Relaxed crystal structures

RhSn12Ge2TaO32 (Fmmm), relaxed in HSE06:
{"group": "Fmmm", "cell": {"a": 12.558, "b": 13.266, "c": 13.335}, "sites": [["Rh", "4a", 0, 0, 0], ["Ta", "4b", 0, 0, 0.5], ["Ge", "8f", 0.25, 0.25, 0.25], ["Sn", "8g", 0.2479, 0, 0], ["Sn", "8c", 0, 0.25, 0.25], ["Sn", "16o", 0.1264, 0.2459, 0], ["Sn", "16n", 0.1258, 0, 0.2465], ["O", "8h", 0, 0.1525, 0], ["O", "8h", 0, 0.3486, 0], ["O", "16k", 0.25, 0.102, 0.25], ["O", "16o", 0.2537, 0.1517, 0], ["O", "16m", 0, 0.0977, 0.2514], ["O", "16n", 0.1245, 0, 0.0961], ["O", "16n", 0.3805, 0, 0.0963], ["O", "32p", 0.1333, 0.2497, 0.1565]]}

Sn12Ge2IrTaO32 (Fmmm), relaxed in HSE06:
{"group": "Fmmm", "cell": {"a": 12.577, "b": 13.274, "c": 13.339}, "sites": [["Ir", "4a", 0, 0, 0], ["Ta", "4b", 0, 0, 0.5], ["Ge", "8f", 0.25, 0.25, 0.25], ["Sn", "8g", 0.2489, 0, 0], ["Sn", "8c", 0, 0.25, 0.25], ["Sn", "16o", 0.1265, 0.2463, 0], ["Sn", "16n", 0.1259, 0, 0.2465], ["O", "8h", 0, 0.1534, 0], ["O", "8h", 0, 0.3488, 0], ["O", "16k", 0.25, 0.102, 0.25], ["O", "16o", 0.2536, 0.1518, 0], ["O", "16m", 0, 0.0976, 0.2509], ["O", "16n", 0.1258, 0, 0.0961], ["O", "16n", 0.3809, 0, 0.0965], ["O", "32p", 0.1333, 0.2499, 0.1565]]}

Sn12Ge3IrO31F (Fmm2), relaxed in HSE06:
{"group": "Fmm2", "cell": {"a": 12.555, "b": 13.218, "c": 13.276}, "sites": [["Ir", "4a", 0, 0, -0.0051], ["Ge", "4a", 0, 0, 0.504], ["Ge", "8b", 0.25, 0.25, 0.2495], ["Sn", "8d", 0.2516, 0, 0.0039], ["Sn", "8c", 0, 0.2502, 0.2499], ["Sn", "8d", 0.131, 0, 0.2605], ["Sn", "8d", 0.1252, 0, 0.7497], ["Sn", "16e", 0.1251, 0.2493, -0.0003], ["F", "4a", 0, 0, 0.1538], ["O", "4a", 0, 0, 0.845], ["O", "4a", 0, 0, 0.3494], ["O", "4a", 0, 0, 0.6488], ["O", "8b", 0.25, 0.25, 0.102], ["O", "8b", 0.25, 0.25, 0.8971], ["O", "8d", 0.2488, 0, 0.1558], ["O", "8d", 0.2458, 0, 0.852], ["O", "8c", 0, 0.2488, 0.0984], ["O", "8c", 0, 0.2492, 0.9014], ["O", "16e", 0.1264, 0.0967, 0.0007], ["O", "16e", 0.3851, 0.0933, 0], ["O", "16e", 0.132, 0.1545, 0.2502], ["O", "16e", 0.1339, 0.1573, 0.7488]]}

RhSn12Ge2SbO32 (Fmmm), relaxed in HSE06:
{"group": "Fmmm", "cell": {"a": 12.566, "b": 13.256, "c": 13.324}, "sites": [["Rh", "4a", 0, 0, 0], ["Sb", "4b", 0, 0, 0.5], ["Ge", "8f", 0.25, 0.25, 0.25], ["Sn", "8g", 0.248, 0, 0], ["Sn", "8c", 0, 0.25, 0.25], ["Sn", "16o", 0.1267, 0.2466, 0], ["Sn", "16n", 0.1256, 0, 0.2466], ["O", "8h", 0, 0.1535, 0], ["O", "8h", 0, 0.3494, 0], ["O", "16k", 0.25, 0.1018, 0.25], ["O", "16o", 0.253, 0.1519, 0], ["O", "16m", 0, 0.0977, 0.2518], ["O", "16n", 0.1245, 0, 0.0961], ["O", "16n", 0.3799, 0, 0.0958], ["O", "32p", 0.1333, 0.2497, 0.1565]]}

RhSn12Ge2AsO32 (Fmmm), relaxed in HSE06:
{"group": "Fmmm", "cell": {"a": 12.493, "b": 13.2, "c": 13.276}, "sites": [["Rh", "4a", 0, 0, 0], ["As", "4b", 0, 0, 0.5], ["Ge", "8f", 0.25, 0.25, 0.25], ["Sn", "8g", 0.2513, 0, 0], ["Sn", "8c", 0, 0.25, 0.25], ["Sn", "16o", 0.1261, 0.2498, 0], ["Sn", "16n", 0.1248, 0, 0.2474], ["O", "8h", 0, 0.1555, 0], ["O", "8h", 0, 0.3569, 0], ["O", "16k", 0.25, 0.1014, 0.25], ["O", "16o", 0.2517, 0.1518, 0], ["O", "16m", 0, 0.0982, 0.2494], ["O", "16n", 0.126, 0, 0.0961], ["O", "16n", 0.3889, 0, 0.0919], ["O", "32p", 0.1335, 0.251, 0.1565]]}

Sn12Ge4O31S (Fmm2), relaxed in HSE06:
{"group": "Fmm2", "cell": {"a": 12.493, "b": 13.255, "c": 13.435}, "sites": [["Ge", "4a", 0, 0, -0.0316], ["Ge", "4a", 0, 0, 0.4949], ["Ge", "8b", 0.25, 0.25, 0.2451], ["Sn", "8d", 0.2477, 0, -0.0044], ["Sn", "8c", 0, 0.2487, 0.2429], ["Sn", "8d", 0.1314, 0, 0.2581], ["Sn", "8d", 0.1262, 0, 0.736], ["Sn", "16e", 0.1248, 0.2504, -0.0074], ["S", "4a", 0, 0, 0.1377], ["O", "4a", 0, 0, 0.833], ["O", "4a", 0, 0, 0.3532], ["O", "4a", 0, 0, 0.6384], ["O", "8b", 0.25, 0.25, 0.0936], ["O", "8b", 0.25, 0.25, 0.8931], ["O", "8d", 0.2475, 0, 0.1455], ["O", "8d", 0.2428, 0, 0.8441], ["O", "8c", 0, 0.2479, 0.0914], ["O", "8c", 0, 0.2527, 0.8943], ["O", "16e", 0.1165, 0.0942, -0.0177], ["O", "16e", 0.3818, 0.0931, -0.0057], ["O", "16e", 0.1366, 0.158, 0.2485], ["O", "16e", 0.1325, 0.156, 0.7413]]}

RhSn12Ge3O31F (Fmm2), relaxed in HSE06:
{"group": "Fmm2", "cell": {"a": 12.498, "b": 13.217, "c": 13.344}, "sites": [["Rh", "4a", 0, 0, -0.0006], ["Ge", "4a", 0, 0, 0.5199], ["Ge", "8b", 0.25, 0.25, 0.25], ["Sn", "8d", 0.2547, 0, -0.0028], ["Sn", "8c", 0, 0.25, 0.2501], ["Sn", "8d", 0.1303, 0, 0.2383], ["Sn", "8d", 0.1265, 0, 0.7557], ["Sn", "16e", 0.1249, 0.2485, 0], ["O", "4a", 0, 0, 0.1523], ["O", "4a", 0, 0, 0.8485], ["F", "4a", 0, 0, 0.3429], ["O", "4a", 0, 0, 0.6558], ["O", "8b", 0.25, 0.25, 0.102], ["O", "8b", 0.25, 0.25, 0.8981], ["O", "8d", 0.2578, 0, 0.1493], ["O", "8d", 0.2561, 0, 0.8458], ["O", "8c", 0, 0.2489, 0.0987], ["O", "8c", 0, 0.2486, 0.9013], ["O", "16e", 0.1274, 0.0956, -0.0003], ["O", "16e", 0.3886, 0.093, -0.0003], ["O", "16e", 0.1328, 0.1552, 0.2498], ["O", "16e", 0.1339, 0.157, 0.7504]]}

RhSn12Ge3O31Cl (Fmm2), relaxed in HSE06:
{"group": "Fmm2", "cell": {"a": 12.537, "b": 13.216, "c": 13.502}, "sites": [["Rh", "4a", 0, 0, -0.0005], ["Ge", "4a", 0, 0, 0.5313], ["Ge", "8b", 0.25, 0.25, 0.2493], ["Sn", "8d", 0.2563, 0, -0.0041], ["Sn", "8c", 0, 0.2494, 0.2507], ["Sn", "8d", 0.135, 0, 0.2286], ["Sn", "8d", 0.1265, 0, 0.76], ["Sn", "16e", 0.1251, 0.2483, 0.0013], ["O", "4a", 0, 0, 0.1485], ["O", "4a", 0, 0, 0.8509], ["Cl", "4a", 0, 0, 0.3545], ["O", "4a", 0, 0, 0.6629], ["O", "8b", 0.25, 0.25, 0.1022], ["O", "8b", 0.25, 0.25, 0.8996], ["O", "8d", 0.2635, 0, 0.148], ["O", "8d", 0.2575, 0, 0.845], ["O", "8c", 0, 0.2468, 0.0995], ["O", "8c", 0, 0.2509, 0.9021], ["O", "16e", 0.1281, 0.0949, 0.0007], ["O", "16e", 0.3879, 0.0938, 0.0083], ["O", "16e", 0.1348, 0.1558, 0.2468], ["O", "16e", 0.1334, 0.1571, 0.7524]]}

BiRhSn11Ge3O32 (Fmm2), relaxed in HSE06:
{"group": "Fmm2", "cell": {"a": 13.263, "b": 13.306, "c": 12.506}, "sites": [["Bi", "4a", 0, 0, 0.001], ["Rh", "4a", 0, 0, 0.2533], ["Ge", "4a", 0, 0, 0.4975], ["Sn", "4a", 0, 0, 0.7442], ["Ge", "8b", 0.25, 0.25, 0.25], ["Sn", "8b", 0.25, 0.25, -0.0001], ["Sn", "8d", 0.2533, 0, 0.1278], ["Sn", "8d", 0.2587, 0, 0.8726], ["Sn", "8c", 0, 0.2521, 0.1259], ["Sn", "8c", 0, 0.2566, 0.8736], ["O", "8d", 0.1594, 0, -0.0017], ["O", "8d", 0.146, 0, 0.5017], ["O", "16e", 0.1017, 0.2514, 0.2498], ["O", "8d", 0.1502, 0, 0.2473], ["O", "8d", 0.1517, 0, 0.7529], ["O", "16e", 0.0974, 0.2457, -0.0001], ["O", "8c", 0, 0.0965, 0.1306], ["O", "8c", 0, 0.0989, 0.8722], ["O", "8c", 0, 0.0913, 0.3831], ["O", "8c", 0, 0.0936, 0.6143], ["O", "16e", 0.2517, 0.1567, 0.1332], ["O", "16e", 0.2526, 0.1567, 0.8667]]}

RhSn10Ge4SbO32 (Fmmm), relaxed in r2SCAN:
{"group": "Fmmm", "cell": {"a": 12.433, "b": 13.162, "c": 13.24}, "sites": [["Rh", "4a", 0, 0, 0], ["Sb", "4b", 0, 0, 0.5], ["Sn", "8f", 0.25, 0.25, 0.25], ["Ge", "8g", 0.2483, 0, 0], ["Ge", "8c", 0, 0.25, 0.25], ["Sn", "16o", 0.1246, 0.2467, 0], ["Sn", "16n", 0.1242, 0, 0.2456], ["O", "8h", 0, 0.1515, 0], ["O", "8h", 0, 0.3516, 0], ["O", "16k", 0.25, 0.0979, 0.25], ["O", "16o", 0.2529, 0.1482, 0], ["O", "16m", 0, 0.1021, 0.2503], ["O", "16n", 0.1336, 0, 0.0916], ["O", "16n", 0.372, 0, 0.0935], ["O", "32p", 0.1165, 0.2504, 0.1562]]}

RhSn10Ge4AsO32 (Fmmm), relaxed in r2SCAN:
{"group": "Fmmm", "cell": {"a": 12.375, "b": 13.079, "c": 13.2}, "sites": [["Rh", "4a", 0, 0, 0], ["As", "4b", 0, 0, 0.5], ["Sn", "8f", 0.25, 0.25, 0.25], ["Ge", "8g", 0.2507, 0, 0], ["Ge", "8c", 0, 0.25, 0.25], ["Sn", "16o", 0.124, 0.2504, 0], ["Sn", "16n", 0.1234, 0, 0.2466], ["O", "8h", 0, 0.1536, 0], ["O", "8h", 0, 0.3603, 0], ["O", "16k", 0.25, 0.0975, 0.25], ["O", "16o", 0.2519, 0.1478, 0], ["O", "16m", 0, 0.1029, 0.2472], ["O", "16n", 0.1348, 0, 0.092], ["O", "16n", 0.3806, 0, 0.0906], ["O", "32p", 0.1165, 0.2523, 0.156]]}

RhSn11Ge3SbO32 (C2/m), relaxed in r2SCAN:
{"group": "C2/m", "cell": {"a": 13.225, "b": 12.529, "c": 9.369, "beta": 134.9}, "sites": [["Rh", "2a", 0, 0, 0], ["Sn", "2b", 0, 0.5, 0], ["Sb", "2c", 0, 0, 0.5], ["Ge", "2d", 0, 0.5, 0.5], ["Ge", "4g", 0, 0.2489, 0], ["Sn", "4h", 0, 0.2539, 0.5], ["Sn", "8j", 0.2496, 0.1244, 0.0052], ["Sn", "8j", 0.2508, 0.1259, 0.4944], ["O", "4i", 0.1471, 0, -0.0082], ["O", "4i", 0.3448, 0, -0.0049], ["O", "8j", 0.1506, 0.2479, 0.4994], ["O", "8j", 0.1492, 0.2519, -0.0006], ["O", "4i", 0.1527, 0, 0.5019], ["O", "4i", 0.3543, 0, 0.5028], ["O", "8j", 0.0937, 0.1328, 0.1845], ["O", "8j", 0.094, 0.3667, 0.1898], ["O", "8j", 0.0953, 0.1216, 0.6905], ["O", "8j", 0.0935, 0.3849, 0.6857]]}

RhSn11Ge3SbO32 (Fmm2), relaxed in r2SCAN:
{"group": "Fmm2", "cell": {"a": 13.233, "b": 13.281, "c": 12.512}, "sites": [["Sb", "4a", 0, 0, 0.0008], ["Rh", "4a", 0, 0, 0.2523], ["Ge", "4a", 0, 0, 0.4982], ["Sn", "4a", 0, 0, 0.746], ["Ge", "8b", 0.25, 0.25, 0.2501], ["Sn", "8b", 0.25, 0.25, 0], ["Sn", "8d", 0.251, 0, 0.1275], ["Sn", "8d", 0.2563, 0, 0.8732], ["Sn", "8c", 0, 0.2507, 0.1255], ["Sn", "8c", 0, 0.2556, 0.8741], ["O", "8d", 0.1528, 0, -0.0015], ["O", "8d", 0.1482, 0, 0.5019], ["O", "16e", 0.1017, 0.2516, 0.2499], ["O", "8d", 0.1505, 0, 0.2484], ["O", "8d", 0.1513, 0, 0.7522], ["O", "16e", 0.0979, 0.2476, -0.0002], ["O", "8c", 0, 0.0947, 0.1226], ["O", "8c", 0, 0.0965, 0.8787], ["O", "8c", 0, 0.0912, 0.3832], ["O", "8c", 0, 0.0939, 0.6148], ["O", "16e", 0.2507, 0.1565, 0.1334], ["O", "16e", 0.2513, 0.1565, 0.8666]]}

RhSn11Ge4O31F (Fmm2), relaxed in r2SCAN:
{"group": "Fmm2", "cell": {"a": 12.465, "b": 13.18, "c": 13.251}, "sites": [["Rh", "4a", 0, 0, 0], ["Sn", "4a", 0, 0, 0.5083], ["Sn", "8b", 0.25, 0.25, 0.2501], ["Ge", "8d", 0.2509, 0, -0.0031], ["Ge", "8c", 0, 0.2498, 0.25], ["Sn", "8d", 0.1295, 0, 0.2373], ["Sn", "8d", 0.1235, 0, 0.7558], ["Sn", "16e", 0.1246, 0.2467, -0.0005], ["O", "4a", 0, 0, 0.1514], ["O", "4a", 0, 0, 0.8516], ["F", "4a", 0, 0, 0.3477], ["O", "4a", 0, 0, 0.6566], ["O", "8b", 0.25, 0.25, 0.0985], ["O", "8b", 0.25, 0.25, 0.9013], ["O", "8d", 0.2576, 0, 0.1458], ["O", "8d", 0.2545, 0, 0.8482], ["O", "8c", 0, 0.2505, 0.1019], ["O", "8c", 0, 0.2509, 0.8976], ["O", "16e", 0.1342, 0.0913, -0.0004], ["O", "16e", 0.3693, 0.0943, -0.0036], ["O", "16e", 0.1159, 0.1543, 0.2507], ["O", "16e", 0.1164, 0.1573, 0.7504]]}

RhSn10Ge4SbO32 (F222), relaxed in HSE06:
{"group": "F222", "cell": {"a": 12.386, "b": 13.146, "c": 13.218}, "sites": [["Rh", "4a", 0, 0, 0], ["Sn", "4b", 0, 0, 0.5], ["Sb", "4c", 0.25, 0.25, 0.25], ["Sn", "4d", 0.25, 0.25, 0.75], ["Ge", "8e", 0.2487, 0, 0], ["Ge", "8j", -0.0005, 0.25, 0.25], ["Sn", "16k", 0.1244, 0.247, -0.0017], ["Sn", "16k", 0.1242, -0.0006, 0.2471], ["O", "8f", 0, 0.1509, 0], ["O", "8f", 0, 0.3472, 0], ["O", "8i", 0.25, 0.1023, 0.25], ["O", "8i", 0.25, 0.5976, 0.25], ["O", "16k", 0.2519, 0.1493, -0.0011], ["O", "16k", 0.0011, 0.1028, 0.2512], ["O", "16k", 0.1326, 0.0006, 0.0924], ["O", "16k", 0.3665, 0.0007, 0.0951], ["O", "16k", 0.1221, 0.2496, 0.1578], ["O", "16k", 0.1157, 0.2504, 0.6573]]}

RhSn10Ge4SbO32 (Cm), relaxed in HSE06:
{"group": "Cm", "cell": {"a": 12.389, "b": 13.205, "c": 9.042, "beta": 133.28}, "sites": [["Rh", "2a", 0.0006, 0, 0.0028], ["Sn", "2a", 0.4994, 0, 0.0003], ["Ge", "2a", 0.2491, 0, -0.0003], ["Ge", "2a", 0.7529, 0, 0.0012], ["Sb", "2a", 0.3718, 0, 0.4952], ["Sn", "2a", 0.6282, 0, 0.5059], ["Sn", "2a", 0.8789, 0, 0.5069], ["Sn", "2a", 0.1224, 0, 0.4949], ["Sn", "4b", 0.1234, 0.2472, -0.0002], ["Sn", "4b", 0.3758, 0.2528, -0.0001], ["Ge", "4b", 0.2503, 0.2538, 0.4997], ["Sn", "4b", 0.4996, 0.2507, 0.4999], ["O", "2a", 0.2279, 0, 0.1936], ["O", "2a", 0.4609, 0, 0.1909], ["O", "2a", 0.7264, 0, 0.1847], ["O", "2a", 0.96, 0, 0.1853], ["O", "2a", 0.0427, 0, 0.8201], ["O", "2a", 0.2717, 0, 0.8105], ["O", "2a", 0.5322, 0, 0.8006], ["O", "2a", 0.7754, 0, 0.8155], ["O", "4b", 0.2731, 0.2504, 0.3136], ["O", "4b", 0.5409, 0.2499, 0.3146], ["O", "4b", 0.4593, 0.251, 0.6861], ["O", "4b", 0.7264, 0.2495, 0.6851], ["O", "4b", 0.0003, 0.1504, 0.0016], ["O", "4b", 0.2526, 0.149, 0.0025], ["O", "4b", 0.4992, 0.1516, -0.0011], ["O", "4b", 0.7464, 0.149, -0.0031], ["O", "4b", 0.2547, 0.0991, 0.5015], ["O", "4b", 0.4956, 0.0967, 0.5], ["O", "4b", 0.7485, 0.1007, 0.4971], ["O", "4b", 0.0002, 0.0983, 0.5]]}

RhSn10Ge4SbO32 (Fmm2), relaxed in HSE06:
{"group": "Fmm2", "cell": {"a": 13.201, "b": 13.186, "c": 12.379}, "sites": [["Rh", "4a", 0, 0, 0.1292], ["Sb", "4a", 0, 0, 0.3746], ["Sn", "4a", 0, 0, 0.6256], ["Sn", "4a", 0, 0, 0.8767], ["Sn", "8b", 0.25, 0.25, 0.1248], ["Sn", "8b", 0.25, 0.25, 0.3755], ["Sn", "8c", 0, 0.247, 0.0017], ["Ge", "8c", 0, 0.2476, 0.2487], ["Ge", "8d", 0.2414, 0, 0.0001], ["Sn", "8d", 0.2493, 0, 0.2499], ["O", "8d", 0.0993, 0, 0.0019], ["O", "8d", 0.096, 0, 0.2539], ["O", "8d", 0.0987, 0, 0.4958], ["O", "8d", 0.0986, 0, 0.7504], ["O", "8c", 0, 0.1543, 0.1344], ["O", "8c", 0, 0.1525, 0.3688], ["O", "8c", 0, 0.1569, 0.6335], ["O", "8c", 0, 0.1588, 0.8651], ["O", "16e", 0.1514, 0.2504, 0], ["O", "16e", 0.1488, 0.2483, 0.2503], ["O", "16e", 0.2507, 0.0933, 0.1162], ["O", "16e", 0.2513, 0.0935, 0.3838]]}

RhSn10Ge4SbO32 (P1), relaxed in HSE06:
{"group": "P1", "cell": {"a": 9.032, "b": 9.037, "c": 9.041, "alpha": 118.1, "beta": 93.33, "gamma": 118}, "sites": [["Rh", "1a", 0, 0.0001, 0.0002], ["Sn", "1a", 0.1218, 0.4937, 0.1324], ["Sn", "1a", 0.247, 0.0065, 0.2596], ["Sn", "1a", 0.2543, 0.4964, 0.7466], ["Sn", "1a", 0.3695, 0.0058, 0.883], ["Sn", "1a", 0.4934, 0.0003, 0.5077], ["Sn", "1a", 0.4974, 0.4965, 0.0065], ["Sn", "1a", 0.6263, 0.0073, 0.1316], ["Sn", "1a", 0.8719, 0.5085, 0.8822], ["Sn", "1a", 0.8748, 0.9904, 0.3752], ["Sn", "1a", 0.9937, 0.5027, 0.5034], ["Ge", "1a", 0.1181, 0.9927, 0.6251], ["Ge", "1a", 0.3739, 0.4955, 0.3794], ["Ge", "1a", 0.6238, 0.5056, 0.6293], ["Ge", "1a", 0.742, 0.5009, 0.2638], ["Sb", "1a", 0.7525, 0.9957, 0.7516], ["O", "1a", 0.0201, 0.992, 0.2175], ["O", "1a", 0.0291, 0.5006, 0.7254], ["O", "1a", 0.0957, 0.6916, 0.1033], ["O", "1a", 0.1002, 0.1803, 0.6003], ["O", "1a", 0.1462, 0.8124, 0.6507], ["O", "1a", 0.1672, 0.3097, 0.1678], ["O", "1a", 0.2157, 0.9942, 0.0308], ["O", "1a", 0.2264, 0.5008, 0.5232], ["O", "1a", 0.2632, 0.9918, 0.4804], ["O", "1a", 0.2768, 0.5008, 0.9752], ["O", "1a", 0.3332, 0.187, 0.8359], ["O", "1a", 0.3519, 0.6868, 0.3597], ["O", "1a", 0.4046, 0.8096, 0.9051], ["O", "1a", 0.4076, 0.3249, 0.4216], ["O", "1a", 0.4671, 0.9984, 0.2842], ["O", "1a", 0.4839, 0.5056, 0.7785], ["O", "1a", 0.5314, 0.5035, 0.2421], ["O", "1a", 0.5366, 0.0077, 0.7355], ["O", "1a", 0.5925, 0.692, 0.6014], ["O", "1a", 0.5966, 0.2111, 0.1134], ["O", "1a", 0.6451, 0.314, 0.6531], ["O", "1a", 0.6473, 0.8042, 0.158], ["O", "1a", 0.7231, 0.0004, 0.5372], ["O", "1a", 0.723, 0.5008, 0.05], ["O", "1a", 0.7603, 0.4976, 0.4731], ["O", "1a", 0.7808, 0.0086, 0.9731], ["O", "1a", 0.835, 0.6913, 0.8355], ["O", "1a", 0.8459, 0.1946, 0.3566], ["O", "1a", 0.8985, 0.2974, 0.8983], ["O", "1a", 0.9011, 0.795, 0.4136], ["O", "1a", 0.9496, 0.4911, 0.2748], ["O", "1a", 0.9744, 0.0017, 0.7743]]}
